Relaxed structures from a DFT study of Ti(N(CH3)2)4 adsorbed on Si-terminated C54-TiSi2(111) precovered with 8.8 Cl per nm²

They can include metastable forms and reference structures, such as a clean host or a free molecule. Learned potentials proposed many of the starting structures, and made any amorphous part.

A slab (C8Cl16H24N4Si64Ti33), relaxed in rev-vdW-DF2 with the first 40 atoms held:
149
Lattice="13.9682 0 0 -5.9337 13.0041 0 0 0 30" pbc="T T F"
Si 10.981 0.555 6
Si 1.509 2.181 6
Si 6.006 3.806 6
Si 10.502 5.432 6
Si 1.03 7.057 6
Si 5.526 8.683 6
Si -3.946 10.308 6
Si 0.551 11.934 6
Si 8.08 1.548 6.934
Si -1.392 3.174 6.934
Si 3.104 4.799 6.934
Si 7.601 6.425 6.934
Si -1.871 8.05 6.934
Si 2.625 9.676 6.934
Si 7.122 11.301 6.934
Si -2.35 12.927 6.934
Ti 13.449 0.798 7.256
Ti 3.977 2.423 7.256
Ti 8.473 4.049 7.256
Ti -0.999 5.674 7.256
Ti 3.498 7.3 7.256
Ti 7.994 8.925 7.256
Ti -1.478 10.551 7.256
Ti 3.019 12.176 7.256
Ti 6.051 0.165 8.19
Ti 10.548 1.791 8.19
Ti 1.076 3.416 8.19
Ti 5.572 5.042 8.19
Ti 10.068 6.667 8.19
Ti 0.597 8.293 8.19
Ti 5.093 9.918 8.19
Ti -4.379 11.544 8.19
Si 1.948 1.04 8.512
Si 6.445 2.666 8.512
Si 10.941 4.291 8.512
Si 1.469 5.917 8.512
Si 5.965 7.542 8.512
Si -3.506 9.168 8.512
Si 0.99 10.793 8.512
Si 5.486 12.419 8.512
Si 13.016 2.074 9.434
Si 8.039 5.334 9.436
Si -1.899 11.836 9.436
Si 8.466 0.469 9.464
Si 3.483 3.717 9.46
Si -1.502 6.956 9.459
Si 3.081 8.584 9.461
Si 7.514 10.211 9.467
Si 4.329 1.33 9.747
Si 8.853 2.904 9.686
Si 3.878 6.165 9.722
Si 8.347 7.821 9.743
Si -1.108 9.402 9.665
Si 3.362 11.089 9.739
Si 7.895 12.651 9.675
Si -0.645 4.566 9.752
Si 5.901 3.882 10.549
Si 1.016 7.167 10.507
Si -4.041 10.373 10.546
Si 10.86 0.617 10.569
Si 1.44 2.247 10.632
Si 10.42 5.518 10.614
Si 5.455 8.79 10.599
Si 0.483 12.059 10.594
Ti 1.358 9.675 11.036
Ti 11.332 3.125 11.063
Ti 6.346 6.396 11.061
Ti -3.591 12.865 11.055
Ti 1.854 4.733 11.239
Ti 6.852 1.517 11.275
Ti -3.088 8.001 11.271
Ti 5.905 11.256 11.255
Ti 13.268 0.836 11.758
Ti 8.3 4.119 11.77
Ti -1.568 10.605 11.765
Ti 3.395 7.364 11.913
Ti 7.913 8.966 12.036
Ti 2.901 12.242 12.043
Ti 3.837 2.446 12.057
Ti -1.168 5.637 12.066
Si -0.59 8.324 12.13
Si 9.349 1.875 12.215
Si 4.395 5.052 12.177
Si 3.693 9.826 12.24
Si 8.407 11.616 12.214
Si 4.663 0.031 12.258
Si -0.283 3.24 12.279
Si 8.695 6.529 12.268
Si 1.041 6.749 12.864
Si 6.137 3.698 13.12
Si -3.774 10.283 13.076
Si 11.138 0.612 13.158
Si 1.252 0.943 13.228
Si 10.277 4.284 13.223
Si 5.509 7.727 13.186
Si 0.438 10.946 13.196
Cl 2.292 3.567 13.547
Cl 7.247 0.255 13.589
Cl -2.677 6.801 13.55
Cl 6.312 10.012 13.554
Cl 4.367 1.108 14.212
Cl 8.506 7.701 14.211
Cl 3.501 10.945 14.206
Cl -0.594 4.333 14.26
Cl 2.362 7.214 14.482
Cl 6.35 3.652 15.223
Cl 5.545 7.237 15.217
Cl -3.367 10.276 15.159
Cl 0.44 10.433 15.219
Cl 11.266 0.633 15.271
Cl 1.293 0.706 15.294
Cl 10.259 4.059 15.29
H 8.116 10.732 16.221
H 6.713 9.645 16.373
H 6.486 11.41 16.524
H 7.972 5.796 16.666
H 9.744 7.487 16.795
H 3.571 8.844 16.825
C 7.167 10.572 16.768
H 4.452 10.277 17.421
C 7.713 6.031 17.717
C 3.988 9.33 17.728
H 6.642 5.823 17.849
C 9.438 7.692 17.841
H 4.034 6.601 17.975
N 8.031 7.404 18.042
H 9.661 8.748 18.052
N 7.39 10.454 18.2
H -4.941 11.785 18.333
H 8.286 5.324 18.353
N 4.951 8.476 18.397
H 3.137 9.569 18.397
H 10.075 7.056 18.49
H 7.436 12.517 18.649
C 4.379 7.214 18.832
Ti 6.799 8.745 18.784
C 8.037 11.598 18.794
H 5.118 6.619 19.396
H 3.51 7.376 19.5
H 8.174 11.442 19.873
H 9.104 8.663 20.509
N 7.002 8.722 20.702
H 4.968 8.814 21.228
C 8.326 8.652 21.287
C 5.956 8.751 21.702
H 8.46 7.726 21.882
H 8.512 9.508 21.966
H 5.983 7.846 22.343
H 6.071 9.625 22.375
